Relaxed crystal structures

PtAgH (P63mc), relaxed in r2SCAN:
{"group": "P6_3mc", "cell": {"a": 2.976, "c": 9.573}, "sites": [["Pt", "2a", 0, 0, 0], ["Ag", "2b", "1/3", "2/3", 0.2555], ["H", "2b", "1/3", "2/3", 0.5472]]}
